Relaxed surfaces of Y6O (Pnma)

Miller indices refer to the conventional cell with roughly a = 11.5 Å, b = 10.8 Å, c = 6.2 Å. A slab's termination, or an adsorbate's site, needn't be the most stable one. Unless it was free, the lattice is the bulk crystal's, which may come from another functional.

A (101) slab (8 O and 48 Y atoms), relaxed in r2SCAN:
56
Lattice="10.7687 0 0 0 13.2157 0 0 0 24.6629" pbc="T T F"
Y 8.077 7.149 7.785
Y 0.962 7.302 7.912
Y 4.423 7.302 7.912
Y 6.371 10.262 8.214
Y 9.782 10.262 8.214
Y 1.004 3.678 8.305
Y 4.38 3.678 8.305
Y 2.692 10.225 8.256
O 2.692 2.004 8.458
Y 8.077 3.678 8.513
Y 8.077 0.009 8.62
Y 1.015 0.271 8.675
Y 4.37 0.271 8.675
O 2.692 8.017 9.385
O 8.077 11.126 9.735
Y 6.293 5.626 10.521
Y 9.86 5.626 10.521
Y 2.692 5.895 10.545
O 8.077 3.905 10.783
Y 8.077 8.814 10.793
Y 6.337 2.161 10.947
Y 9.816 2.161 10.947
Y 2.692 2.311 10.908
Y 0.958 8.829 10.918
Y 4.426 8.829 10.918
Y 6.33 11.818 11.261
Y 9.823 11.818 11.261
Y 2.692 11.99 11.505
Y 8.077 4.153 13.157
Y 0.946 4.325 13.402
Y 4.439 4.325 13.402
Y 0.952 0.767 13.716
Y 4.432 0.767 13.716
Y 6.342 7.316 13.746
Y 9.811 7.316 13.746
Y 8.077 0.617 13.755
Y 2.692 7.329 13.87
O 2.692 12.239 13.878
Y 8.077 10.249 14.118
Y 0.909 10.519 14.142
Y 4.475 10.519 14.142
O 2.692 5.017 14.928
O 8.077 8.126 15.278
Y 6.399 2.657 15.988
Y 9.754 2.657 15.988
Y 2.692 2.919 16.042
Y 2.692 12.466 16.15
O 8.077 0.924 16.205
Y 0.986 5.882 16.449
Y 4.398 5.882 16.449
Y 8.077 5.919 16.409
Y 6.388 12.466 16.357
Y 9.765 12.466 16.357
Y 6.346 8.842 16.751
Y 9.807 8.842 16.751
Y 2.692 8.995 16.878

A (100) slab (4 O and 24 Y atoms, net moment 2.7 μB), relaxed in r2SCAN with the first 14 atoms held:
28
Lattice="6.2209 0 0 0 10.7687 0 0 0 25.6123" pbc="T T F"
O 0.543 8.077 10.553
Y 5.745 6.333 11.912
Y 2.532 8.077 11.901
Y 5.745 9.821 11.912
Y 2.634 0.948 12.121
Y 5.642 2.692 12.132
Y 2.634 4.436 12.121
O 3.654 2.692 13.48
Y 4.676 0.987 14.932
Y 4.676 4.398 14.932
Y 1.545 6.371 14.931
Y 4.528 8.077 14.903
Y 1.545 9.782 14.931
Y 1.693 2.692 14.96
O 5.669 2.692 8.637
Y 4.627 0.887 9.086
Y 4.627 4.498 9.086
Y 1.567 6.393 9.139
Y 4.803 8.077 9.079
Y 1.567 9.76 9.139
Y 1.494 2.692 9.215
O 2.583 8.077 16.317
Y 3.56 6.356 17.738
Y 0.578 8.077 17.711
Y 3.56 9.797 17.738
Y 0.509 0.889 17.835
Y 0.509 4.496 17.835
Y 3.619 2.692 17.904

A (131) slab (16 O and 96 Y atoms, net moment 1.9 μB), relaxed in r2SCAN with the first 43 atoms held:
112
Lattice="13.2157 0 0 4.431 19.6745 0 0 0 26.7631" pbc="T T F"
O 1.025 2.446 11.179
Y 5.915 2.509 11.22
Y 2.943 9.237 11.224
Y 11.775 19.058 11.214
Y 4.416 5.844 11.363
O 6.334 12.635 11.408
Y 14.659 12.572 11.367
Y 13.231 15.697 11.374
O 12.431 13.437 11.933
Y 2.704 1.275 12.496
Y 1.278 4.446 12.486
Y 11.711 11.194 12.55
Y 10.306 14.374 12.546
Y 12.991 7.777 12.581
Y 8.783 17.697 12.635
Y 12.478 1.696 12.726
Y 8.097 11.518 12.716
Y 6.717 14.666 12.737
Y 10.93 5.009 12.855
Y 9.55 8.156 12.875
Y 5.168 17.979 12.866
Y 8.863 1.978 12.956
Y 7.341 5.3 13.045
Y 5.935 8.48 13.041
Y 4.655 11.897 13.01
Y 16.369 15.229 13.105
Y 14.943 18.4 13.095
O 5.216 6.238 13.658
Y 4.416 3.977 14.218
O 11.312 7.04 14.183
Y 2.987 7.103 14.224
Y 13.231 13.83 14.228
Y 5.872 0.616 14.378
Y 14.703 10.438 14.367
Y 11.731 17.165 14.371
O 16.622 17.228 14.412
O 9.503 18.03 14.937
Y 12.991 5.868 15.5
Y 11.565 9.039 15.49
Y 1.424 2.615 15.639
Y 10.063 12.371 15.585
Y 8.783 15.787 15.554
Y 7.377 18.968 15.55
Y 14.69 14.333 8.33
Y 13.209 17.671 8.3
O 14.896 16.423 8.408
Y 7.419 1.36 8.54
Y 5.797 4.566 8.472
Y 4.356 7.999 8.462
Y 3.068 10.985 8.46
O 2.214 8.864 8.893
O 9.426 8.086 9.322
Y 4.28 0.027 9.461
Y 10.194 16.263 9.538
Y 2.684 3.217 9.627
Y 14.666 6.654 9.556
Y 13.331 9.789 9.564
Y 9.657 10.146 9.742
Y 11.739 13.073 9.692
Y 12.502 3.516 9.83
Y 11.109 6.868 9.75
Y 8.053 13.384 9.847
Y 0.667 0.437 9.871
Y 7.534 7.265 9.946
Y 16.314 17.077 9.939
Y 6.732 16.758 9.957
Y 10.323 0.68 10.126
Y 8.866 3.91 10.136
Y 6.042 10.574 10.175
Y 4.635 13.794 10.161
O 8.755 17.702 10.235
O 8.188 1.637 10.69
Y 9.606 6.287 15.798
Y 5.135 16.109 15.818
Y 16.976 19.242 15.792
Y 11.027 2.904 15.88
Y 8.026 9.594 15.864
Y 6.654 12.767 15.879
Y 5.95 6.563 15.981
Y 2.99 13.073 16.04
Y 14.9 16.485 16.003
Y 8.976 0.14 16.111
Y 7.574 3.327 16.095
Y 4.435 9.9 16.058
O 15.482 10.822 16.718
Y 14.717 8.528 17.149
O 8.405 11.647 17.201
Y 13.224 11.724 17.155
Y 11.759 15.029 17.23
Y 10.287 18.407 17.183
Y 4.382 2.082 17.339
O 9.261 2.144 17.409
Y 2.921 5.13 17.397
O 2.094 2.93 17.891
Y 1.392 0.742 18.473
Y 13.199 3.859 18.51
Y 10.061 10.496 18.452
Y 8.626 13.646 18.456
Y 7.21 17.034 18.524
Y 11.697 7.193 18.555
Y 11.016 1.065 18.741
Y 9.659 4.221 18.717
Y 6.633 10.86 18.707
Y 8.156 7.564 18.808
Y 5.105 14.11 18.794
Y 16.936 17.431 18.829
Y 2.997 11.157 18.883
Y 14.855 14.528 18.944
Y 7.646 1.483 18.969
Y 6.183 4.731 19.01
Y 4.627 7.917 18.971
Y 13.413 17.79 18.978

A (221) slab (16 O and 96 Y atoms, net moment 0.7 μB), relaxed in r2SCAN:
112
Lattice="15.8721 0 0 7.3063 14.7438 0 0 0 28.2165" pbc="T T F"
Y 12.092 9.944 7.81
Y 4.256 0.942 7.894
Y 19.231 7.291 7.894
Y 15.919 8.759 7.917
Y 20.424 10.495 8.336
Y 5.566 4.338 8.433
Y 13.948 13.103 8.392
Y 17.099 11.937 8.618
O 16.053 14.126 8.656
Y 7.692 1.522 8.782
O 10.219 10.357 8.842
Y 21.632 13.966 8.813
Y 6.557 7.697 8.867
Y 10.906 0.374 9.071
Y 8.084 11.115 9.144
Y 15.544 2.619 9.324
Y 12.327 3.729 9.412
Y 8.895 4.959 9.509
O 4.362 8.476 9.603
O 14.399 4.672 9.673
Y 16.566 5.853 9.795
Y 13.357 7.049 9.761
Y 10.054 8.399 10.017
Y 9.114 14.643 10.141
Y 11.195 11.767 10.441
Y 2.987 3.018 10.466
Y 18.087 9.142 10.533
Y 14.489 10.435 10.525
Y 4.275 6.411 10.971
Y 5.083 0.346 11.078
Y 19.326 12.539 11.143
Y 15.831 13.872 11.107
Y 5.51 9.634 11.458
Y 13.181 1.006 11.65
Y 9.795 2.46 11.639
Y 6.525 3.586 11.611
O 8.693 4.655 11.825
O 2.879 1.033 11.973
Y 14.306 4.486 12.043
Y 6.668 13.033 12.116
Y 10.921 5.657 12.175
Y 7.678 6.844 12.157
Y 15.453 7.903 12.621
Y 16.517 1.729 12.661
Y 12.252 9.036 12.664
Y 8.882 10.27 12.854
O 14.482 10.064 12.988
O 20.322 13.732 13.033
Y 16.657 11.113 13.222
Y 13.386 12.265 13.236
Y 17.638 5.146 13.32
Y 9.986 13.734 13.27
Y 3.866 2.2 13.77
Y 18.121 14.415 13.834
Y 7.282 0.951 13.944
Y 18.843 8.305 13.913
Y 8.596 4.3 14.267
Y 20.213 11.689 14.302
Y 12.007 3.049 14.446
Y 5.061 5.578 14.383
Y 14.115 0.099 14.893
Y 13.192 6.259 14.951
Y 9.795 7.724 14.98
Y 6.521 8.878 15.005
O 18.729 6.259 15.18
O 8.7 9.92 15.227
Y 14.288 9.728 15.36
Y 10.926 10.959 15.549
Y 15.23 3.516 15.558
Y 7.725 12.088 15.597
Y 12.266 14.33 16.039
Y 16.51 6.967 16.091
Y 15.496 13.144 16.054
Y 1.57 0.765 16.176
O 12.996 4.209 16.244
O 7.179 0.598 16.373
Y 9.342 1.665 16.595
Y 6.08 2.788 16.576
Y 2.691 4.243 16.568
Y 17.662 10.354 16.762
Y 10.79 4.894 17.145
Y 7.351 6.112 17.108
Y 3.85 7.452 17.073
Y 18.9 13.584 17.242
Y 8.695 9.561 17.696
Y 20.963 10.858 17.686
Y 12.895 2.225 17.752
Y 11.991 8.219 17.791
Y 14.069 5.346 18.077
Y 13.116 11.603 18.221
Y 22.475 14.145 18.417
O 1.487 0.573 18.544
Y 9.814 12.949 18.46
O 18.813 11.525 18.609
Y 6.981 0.283 18.695
Y 3.552 1.516 18.814
Y 16.21 2.631 18.895
Y 4.962 4.873 19.144
Y 15.093 8.898 19.085
Y 8.169 3.716 19.439
Y 17.42 6.041 19.399
O 12.943 9.625 19.382
Y 16.616 12.3 19.362
O 7.127 5.862 19.56
Y 6.071 8.053 19.592
Y 10.313 0.912 19.777
Y 9.225 6.885 19.825
Y 18.623 9.51 19.877
Y 11.622 4.305 20.325
Y 7.256 11.232 20.306
Y 19.814 12.729 20.307
Y 11.071 10.061 20.407

A (001) slab (8 O and 48 Y atoms), relaxed in r2SCAN:
56
Lattice="10.7687 0 0 0 11.66 0 0 0 26.7891" pbc="T T F"
Y 6.324 8.901 7.79
Y 9.829 8.901 7.79
Y 2.692 8.964 7.8
Y 8.077 5.807 8.636
Y 8.077 0.152 8.784
Y 0.869 6.002 8.797
Y 4.515 6.002 8.797
Y 0.97 11.644 8.754
Y 4.414 11.644 8.754
O 2.692 5.028 9.284
O 2.692 10.231 9.75
Y 2.692 2.957 9.809
Y 6.327 2.892 9.917
Y 9.826 2.892 9.917
O 8.077 1.435 10.799
Y 8.077 8.629 10.804
Y 0.96 8.883 10.778
Y 4.424 8.883 10.778
Y 2.692 0.044 11.754
Y 6.337 0.022 11.797
Y 9.816 0.022 11.797
Y 2.692 5.684 11.816
Y 6.373 5.85 11.82
Y 9.781 5.85 11.82
O 8.077 7.258 12.837
Y 8.077 2.772 12.856
Y 0.954 2.977 12.95
Y 4.43 2.977 12.95
Y 6.339 8.681 13.836
Y 9.815 8.681 13.836
O 2.692 4.402 13.949
Y 2.692 8.887 13.929
Y 0.988 5.808 14.965
Y 4.396 5.808 14.965
Y 8.077 5.975 14.97
Y 0.953 11.637 14.988
Y 4.432 11.637 14.988
Y 8.077 11.615 15.032
Y 6.344 2.776 16.008
Y 9.809 2.776 16.008
Y 2.692 3.03 15.981
O 2.692 10.224 15.987
Y 0.943 8.766 16.869
Y 4.442 8.766 16.869
O 8.077 1.428 17.036
Y 8.077 8.702 16.978
O 8.077 6.633 17.507
Y 6.354 0.014 18.031
Y 9.799 0.014 18.031
Y 6.253 5.658 17.99
Y 9.9 5.658 17.99
Y 2.692 11.507 18.001
Y 2.692 5.852 18.149
Y 8.077 2.694 18.986
Y 0.939 2.758 18.995
Y 4.445 2.758 18.995

A (131) slab (16 O and 96 Y atoms, net moment 1.6 μB), relaxed in r2SCAN with the first 37 atoms held:
112
Lattice="13.2157 0 0 4.431 19.6745 0 0 0 27.3264" pbc="T T F"
O 8.144 1.644 11.826
O 1.025 2.446 12.351
Y 5.915 2.509 12.392
Y 2.943 9.237 12.396
Y 11.775 19.058 12.385
Y 4.416 5.844 12.535
Y 14.659 12.572 12.539
Y 13.231 15.697 12.545
O 6.334 12.635 12.58
O 12.431 13.437 13.105
Y 2.704 1.275 13.668
Y 1.278 4.446 13.658
Y 11.711 11.194 13.722
Y 10.306 14.374 13.718
Y 12.991 7.777 13.753
Y 8.783 17.697 13.807
Y 12.478 1.696 13.897
Y 8.097 11.518 13.888
Y 6.717 14.666 13.908
Y 10.93 5.009 14.027
Y 9.55 8.156 14.047
Y 5.168 17.979 14.038
Y 8.863 1.978 14.128
Y 7.341 5.3 14.217
Y 5.935 8.48 14.213
Y 4.655 11.897 14.182
Y 16.369 15.229 14.277
Y 14.943 18.4 14.267
O 5.216 6.238 14.83
Y 4.416 3.977 15.39
O 11.312 7.04 15.355
Y 2.987 7.103 15.396
Y 13.231 13.83 15.4
Y 5.872 0.616 15.55
Y 14.703 10.438 15.539
Y 11.731 17.165 15.543
O 16.622 17.228 15.584
Y 11.476 15.024 7.749
Y 4.265 1.932 7.836
Y 2.796 5.156 7.832
Y 10.027 18.19 7.831
Y 0.709 2.221 7.924
Y 14.703 8.448 7.899
Y 12.523 5.595 7.951
Y 8.023 15.442 8.037
Y 6.627 18.602 8.043
Y 10.986 8.781 8.123
Y 9.49 12.141 8.082
Y 10.474 2.653 8.223
Y 6.007 12.508 8.238
Y 9.034 6.019 8.31
Y 7.613 9.185 8.303
Y 4.45 15.825 8.286
Y 16.278 18.951 8.326
O 15.583 16.728 8.908
Y 14.727 14.54 9.427
O 8.401 17.532 9.355
Y 13.278 17.531 9.4
Y 5.89 4.684 9.504
Y 7.366 1.262 9.569
Y 4.434 7.954 9.58
O 9.23 8.038 9.587
Y 2.978 11.154 9.59
O 2.14 8.883 10.038
Y 14.67 6.611 10.728
Y 13.206 9.796 10.689
Y 10.095 16.343 10.663
Y 8.661 19.527 10.672
Y 2.748 3.184 10.759
Y 11.728 13.09 10.791
Y 12.544 3.561 10.916
Y 11.001 6.909 10.874
Y 9.604 10.076 10.929
Y 6.63 16.759 10.88
Y 0.687 0.426 10.971
Y 8.076 13.389 10.978
Y 10.289 0.711 11.19
Y 8.905 3.886 11.19
Y 7.574 7.283 11.183
Y 6.074 10.641 11.246
Y 16.219 17.071 11.184
Y 4.656 13.798 11.252
O 9.454 18.034 16.085
O 8.91 1.992 16.532
Y 13.016 5.904 16.606
Y 11.552 9.133 16.634
Y 10.071 12.393 16.553
Y 8.741 15.748 16.616
Y 7.318 18.976 16.655
Y 1.348 2.597 16.823
Y 10.941 2.912 16.801
Y 9.615 6.319 16.916
Y 7.99 9.585 16.875
Y 5.118 16.053 16.913
Y 16.957 19.202 16.888
Y 5.892 6.592 17.064
Y 14.923 16.42 17.133
Y 7.469 3.424 17.222
Y 4.373 9.873 17.174
Y 6.724 12.698 17.241
Y 3.019 12.986 17.236
Y 13.369 19.659 17.288
O 15.453 10.788 17.821
O 8.421 11.466 18.076
Y 13.113 11.756 18.111
Y 10.225 18.281 18.221
Y 11.653 14.91 18.343
O 2.768 3.259 18.353
Y 2.914 5.358 18.429
Y 14.548 8.799 18.39
Y 4.454 2.012 18.466
Y 9.961 10.983 19.43

A (121) slab (12 O and 72 Y atoms), relaxed in r2SCAN with the first 32 atoms held:
84
Lattice="13.2157 0 0 -5.8565 15.3774 0 0 0 26.8792" pbc="T T F"
O 2.143 9.428 11.375
Y 8.863 4.351 11.494
Y 1.424 7.108 11.542
O 8.144 2.031 11.661
Y -2.191 7.394 11.768
Y 1.488 15.082 11.768
Y 7.583 7.708 12.13
Y 0.018 10.228 12.159
O 1.025 2.715 12.332
Y 5.915 2.769 12.384
Y -3.571 10.476 12.403
Y 6.081 10.957 12.874
Y -1.504 13.469 12.896
Y 4.416 6.011 13.177
Y -5.119 13.7 13.177
Y 2.704 1.308 13.395
Y 4.655 14.069 13.484
Y 12.478 1.677 13.702
Y 2.943 9.366 13.703
Y 8.863 1.908 13.984
Y 1.278 4.421 14.005
Y 10.93 4.901 14.476
Y 1.444 12.609 14.495
O 6.334 12.662 14.547
Y 7.341 5.149 14.72
Y -0.224 7.669 14.749
Y 5.872 0.295 15.112
Y 9.55 7.983 15.111
O -0.785 13.346 15.219
Y 5.935 8.269 15.337
Y -1.504 11.026 15.386
O 5.216 5.949 15.504
O 4.834 13.57 7.726
Y 6.251 15.213 7.743
Y 4.641 11.405 8.005
Y 0.913 3.222 8.11
Y 10.634 3.462 8.303
Y 2.823 6.368 8.391
Y -0.61 6.478 8.635
Y 3.044 14.357 8.698
Y 9.066 6.886 9.078
Y 1.436 9.529 9.103
O -1.972 13.985 9.229
Y -2.216 9.667 9.371
Y 7.426 2.2 9.483
Y 7.57 10.031 9.65
Y -0.247 12.772 9.556
Y -3.861 13.133 9.741
Y 4.14 0.604 9.958
Y 5.876 5.445 10.038
Y 5.897 13.323 10.367
Y 4.369 8.67 10.591
Y 0.594 0.982 10.715
O 9.275 8.682 10.699
Y 10.323 1.219 10.843
Y 2.749 3.776 10.941
Y -0.699 4.084 11.203
Y 2.943 11.751 11.181
Y 4.416 3.626 15.698
Y 8.058 11.293 15.676
Y 4.61 11.601 15.938
Y -2.963 14.158 16.036
O -1.916 6.695 16.18
Y 6.766 14.395 16.164
Y 2.99 6.707 16.288
Y 1.462 2.054 16.512
Y 1.484 9.932 16.841
Y 3.22 14.773 16.922
Y 11.22 2.244 17.14
Y -0.21 5.346 17.229
Y 7.607 2.605 17.322
Y -0.066 13.177 17.396
Y 9.575 5.711 17.508
O 9.332 1.392 17.651
Y 5.924 5.848 17.776
Y -1.707 8.491 17.801
Y 4.315 1.02 18.181
Y 7.969 8.899 18.245
Y 4.536 9.01 18.488
Y -3.276 11.915 18.576
Y 6.445 12.156 18.769
Y 2.718 3.972 18.874
Y 1.109 0.163 19.135
O 2.525 1.807 19.153

A (100) slab (4 O and 24 Y atoms, net moment 0.5 μB), relaxed in r2SCAN with the first 14 atoms held:
28
Lattice="6.2209 0 0 0 10.7687 0 0 0 25.537" pbc="T T F"
Y 5.745 6.333 10.489
Y 2.532 8.077 10.478
Y 5.745 9.821 10.489
Y 2.634 0.948 10.698
Y 5.642 2.692 10.709
Y 2.634 4.436 10.698
O 3.654 2.692 12.057
Y 4.676 0.987 13.509
Y 1.693 2.692 13.537
Y 4.676 4.398 13.509
Y 1.545 6.371 13.508
Y 4.528 8.077 13.48
Y 1.545 9.782 13.508
O 2.567 8.077 14.96
Y 4.633 0.905 7.719
Y 4.633 4.479 7.719
Y 1.531 6.337 7.692
Y 4.784 8.077 7.68
Y 1.531 9.816 7.692
Y 1.518 2.692 7.752
O 0.55 8.077 9.126
Y 3.55 6.367 16.282
Y 0.556 8.077 16.263
Y 3.55 9.786 16.282
Y 0.505 0.971 16.561
Y 3.76 2.692 16.56
Y 0.505 4.414 16.561
O 5.741 2.692 17.381

A (201) slab (12 O and 72 Y atoms, net moment 1.2 μB), relaxed in r2SCAN:
84
Lattice="10.7687 0 0 0 17.0515 0 0 0 27.4394" pbc="T T F"
Y 8.077 1.756 7.733
Y 1.077 2.278 7.82
Y 4.307 2.278 7.82
O 2.692 3.974 8.085
Y 8.077 14.528 8.228
O 8.077 16.706 8.424
Y 1.013 5.625 8.504
Y 4.372 5.625 8.504
Y 8.077 5.503 8.583
Y 0.91 14.094 8.616
Y 4.474 14.094 8.616
Y 8.077 9.14 8.988
Y 0.977 9.332 9.213
Y 4.407 9.332 9.213
Y 6.291 16.9 9.891
Y 9.862 16.9 9.891
Y 2.692 16.903 9.97
Y 6.346 3.364 10.446
Y 9.807 3.364 10.446
Y 2.692 3.465 10.542
Y 6.385 11.958 10.548
Y 9.768 11.958 10.548
O 8.077 5.114 10.838
O 2.692 9.453 10.841
Y 2.692 11.914 10.754
Y 6.326 6.844 11.114
Y 9.827 6.844 11.114
Y 2.692 7.062 11.221
Y 8.077 14.557 11.973
Y 0.958 14.733 12.033
Y 4.426 14.733 12.033
O 8.077 12.156 12.279
O 2.692 16.415 12.31
Y 8.077 9.664 12.447
Y 0.981 9.625 12.643
Y 4.404 9.625 12.643
Y 8.077 1.039 12.735
Y 0.981 1.11 12.655
Y 4.403 1.11 12.655
Y 8.077 4.634 13.162
Y 0.954 4.749 13.451
Y 4.431 4.749 13.451
Y 6.338 12.305 13.99
Y 9.815 12.305 13.99
Y 2.692 12.412 14.276
Y 2.692 16.012 14.701
Y 6.366 7.42 14.795
Y 9.787 7.42 14.795
Y 6.365 15.943 14.778
Y 9.788 15.943 14.778
Y 2.692 7.385 14.995
O 8.077 0.625 15.139
O 2.692 4.891 15.158
Y 6.339 2.319 15.411
Y 9.814 2.319 15.411
Y 2.692 2.493 15.456
Y 8.077 9.986 16.222
Y 0.941 10.205 16.325
Y 4.443 10.205 16.325
O 8.077 7.597 16.599
O 2.692 11.932 16.599
Y 8.077 5.13 16.68
Y 1 5.088 16.894
Y 4.385 5.088 16.894
Y 8.077 13.575 16.898
Y 0.959 13.681 16.983
Y 4.425 13.681 16.983
Y 8.077 0.17 17.485
Y 0.909 0.16 17.555
Y 4.476 0.16 17.555
Y 6.363 7.708 18.228
Y 9.79 7.708 18.228
Y 2.692 7.91 18.451
Y 6.296 2.973 18.854
Y 9.857 2.973 18.854
Y 6.397 11.43 18.943
Y 9.756 11.43 18.943
Y 2.692 11.551 18.855
O 2.692 0.344 19.003
Y 2.692 2.543 19.198
O 8.077 13.089 19.358
Y 6.46 14.779 19.604
Y 9.693 14.779 19.604
Y 2.692 15.292 19.692

A (230) slab (16 O and 96 Y atoms), relaxed in r2SCAN:
112
Lattice="6.2209 0 0 0 41.0788 0 0 0 27.533" pbc="T T F"
Y 0.384 1.014 8.344
Y 2.733 21.553 8.343
Y 1.297 4.625 8.482
Y 1.82 25.165 8.481
Y 0.658 14.677 8.552
Y 2.459 35.216 8.552
Y 2.753 7.951 8.663
Y 1.553 11.263 8.688
Y 1.703 18.145 8.669
Y 0.364 28.491 8.663
Y 1.564 31.802 8.687
Y 1.415 38.684 8.67
O 1.729 2.579 8.774
O 1.387 23.118 8.768
Y 3.533 2.006 9.839
Y 5.805 22.545 9.838
Y 5.757 8.789 10.014
Y 4.672 12.282 9.967
Y 3.674 15.71 9.997
Y 4.684 19.118 9.974
Y 3.58 29.327 10.013
Y 4.665 32.821 9.967
Y 5.664 36.25 9.997
Y 4.653 39.657 9.974
Y 4.564 5.487 10.113
Y 4.774 26.026 10.112
O 3.69 7.672 10.71
O 2.694 17.828 10.688
O 5.647 28.211 10.709
O 0.423 38.368 10.688
Y 1.654 6.401 11.443
Y 0.641 16.661 11.441
Y 1.637 19.938 11.425
Y 1.463 26.94 11.443
Y 2.476 37.2 11.441
Y 1.48 40.477 11.426
Y 0.463 2.916 11.455
Y 2.677 9.735 11.531
Y 2.655 23.455 11.455
Y 0.441 30.274 11.53
Y 1.58 13.248 11.589
Y 1.537 33.787 11.588
Y 4.67 7.324 12.921
Y 3.67 17.597 12.916
Y 4.668 27.863 12.921
Y 5.668 38.136 12.917
Y 4.612 0.565 12.968
Y 3.668 3.812 13.001
Y 5.798 10.857 13.048
Y 4.727 21.104 12.968
Y 5.67 24.351 13
Y 3.54 31.396 13.047
Y 4.824 14.138 13.076
Y 4.514 34.677 13.076
O 5.676 2.651 13.669
O 3.662 23.19 13.669
O 0.552 12.925 13.864
O 2.566 33.464 13.864
Y 1.404 1.438 14.457
Y 0.43 4.718 14.486
Y 2.56 11.763 14.533
Y 1.714 21.977 14.457
Y 2.687 25.257 14.485
Y 0.558 32.302 14.532
Y 1.557 8.252 14.612
Y 1.616 15.01 14.565
Y 0.559 18.517 14.617
Y 1.56 28.791 14.612
Y 1.501 35.549 14.565
Y 2.558 39.057 14.616
Y 4.648 2.328 15.945
Y 4.691 22.867 15.944
Y 3.551 5.84 16.003
Y 5.787 26.379 16.002
Y 4.573 9.175 16.09
Y 5.765 12.66 16.078
Y 4.747 16.176 16.108
Y 3.751 19.453 16.092
Y 4.765 29.714 16.09
Y 3.574 33.199 16.078
Y 4.591 36.716 16.107
Y 5.586 39.993 16.092
O 2.537 7.903 16.824
O 5.804 18.286 16.845
O 0.58 28.442 16.823
O 3.533 38.826 16.845
Y 1.663 10.089 17.421
Y 1.454 30.627 17.42
Y 0.47 6.788 17.52
Y 0.564 20.404 17.536
Y 2.647 27.326 17.519
Y 2.553 40.943 17.536
Y 1.555 3.294 17.566
Y 1.574 16.997 17.559
Y 1.562 23.833 17.566
Y 1.543 37.536 17.559
Y 2.694 13.569 17.695
Y 0.423 34.108 17.694
Y 4.674 4.312 18.846
O 4.497 12.996 18.765
Y 4.663 24.851 18.845
O 4.839 33.535 18.759
Y 3.474 7.624 18.87
Y 4.813 17.97 18.864
Y 5.863 28.163 18.87
Y 4.525 38.509 18.863
Y 5.57 0.898 18.981
Y 3.768 21.438 18.981
Y 4.931 10.95 19.052
Y 4.407 31.489 19.051
Y 5.843 14.562 19.19
Y 3.494 35.101 19.189

A (102) slab (16 O and 96 Y atoms), relaxed in r2SCAN:
112
Lattice="10.7687 0 0 0 24.1355 0 0 0 27.3409" pbc="T T F"
Y 1.038 0.323 7.825
Y 4.346 0.323 7.825
Y 8.077 0.41 7.979
O 2.692 22.86 8.317
O 2.692 5.128 8.706
Y 6.314 9.198 8.94
Y 9.839 9.198 8.94
Y 8.077 21.043 8.932
Y 1.018 21.264 8.944
Y 4.366 21.264 8.944
Y 8.077 6.079 9.004
Y 2.692 9.355 9.029
Y 0.896 6.153 9.16
Y 4.488 6.153 9.16
Y 6.364 18.06 9.193
Y 9.789 18.06 9.193
Y 2.692 3.054 9.319
Y 2.692 18.041 9.271
Y 8.077 14.949 9.372
Y 6.313 2.818 9.521
Y 9.84 2.818 9.521
Y 0.962 15.127 9.525
Y 4.423 15.127 9.525
O 8.077 1.253 10.095
O 8.077 19.255 10.48
Y 0.947 11.716 10.705
Y 4.438 11.716 10.705
Y 6.344 23.665 10.682
Y 9.809 23.665 10.682
Y 2.692 23.829 10.652
Y 8.077 11.722 10.848
O 2.692 16.144 10.82
O 2.692 10.052 11.192
Y 6.335 20.285 11.826
Y 9.818 20.285 11.826
Y 8.077 8.205 11.877
Y 0.952 8.458 11.865
Y 4.433 8.458 11.865
Y 8.077 17.273 12.028
Y 2.692 20.457 12.002
Y 6.349 5.259 12.092
Y 9.804 5.259 12.092
Y 0.957 17.311 12.135
Y 4.427 17.311 12.135
Y 2.692 5.245 12.337
Y 8.077 2.005 12.363
Y 6.323 14.142 12.429
Y 9.83 14.142 12.429
Y 2.692 14.359 12.407
Y 0.949 2.258 12.522
Y 4.436 2.258 12.522
O 8.077 12.531 13.094
O 8.077 6.36 13.49
Y 2.692 10.946 13.545
Y 6.344 10.892 13.622
Y 9.809 10.892 13.622
Y 0.959 22.902 13.714
Y 4.425 22.902 13.714
O 2.692 3.299 13.846
Y 8.077 22.849 13.792
O 2.692 21.264 14.243
Y 6.333 7.401 14.815
Y 9.82 7.401 14.815
Y 8.077 19.436 14.929
Y 0.939 19.653 14.908
Y 4.446 19.653 14.908
Y 8.077 4.414 14.999
Y 2.692 7.654 14.973
Y 0.965 4.4 15.244
Y 4.42 4.4 15.244
Y 6.342 16.483 15.202
Y 9.811 16.483 15.202
Y 8.077 13.335 15.335
Y 2.692 16.521 15.308
Y 6.336 1.201 15.472
Y 9.817 1.201 15.472
Y 2.692 1.454 15.46
Y 0.951 13.51 15.51
Y 4.433 13.51 15.51
O 8.077 23.743 16.144
O 8.077 17.649 16.516
Y 2.692 22.072 16.489
Y 6.331 22.078 16.632
Y 9.822 22.078 16.632
Y 8.077 9.965 16.684
Y 0.96 10.13 16.655
Y 4.425 10.13 16.655
O 2.692 14.539 16.857
O 2.692 8.406 17.241
Y 0.929 6.841 17.815
Y 4.455 6.841 17.815
Y 6.346 18.667 17.811
Y 9.807 18.667 17.811
Y 8.077 6.605 18.017
Y 2.692 18.846 17.965
Y 0.979 15.735 18.144
Y 4.405 15.735 18.144
Y 8.077 15.754 18.068
Y 6.28 3.506 18.176
Y 9.873 3.506 18.176
Y 8.077 0.304 18.307
Y 2.692 3.58 18.332
Y 0.93 0.462 18.397
Y 4.454 0.462 18.397
Y 6.403 12.53 18.392
Y 9.751 12.53 18.392
Y 2.692 12.752 18.405
O 8.077 4.531 18.63
O 8.077 10.934 19.021
Y 2.692 9.25 19.357
Y 6.422 9.336 19.513
Y 9.731 9.336 19.513
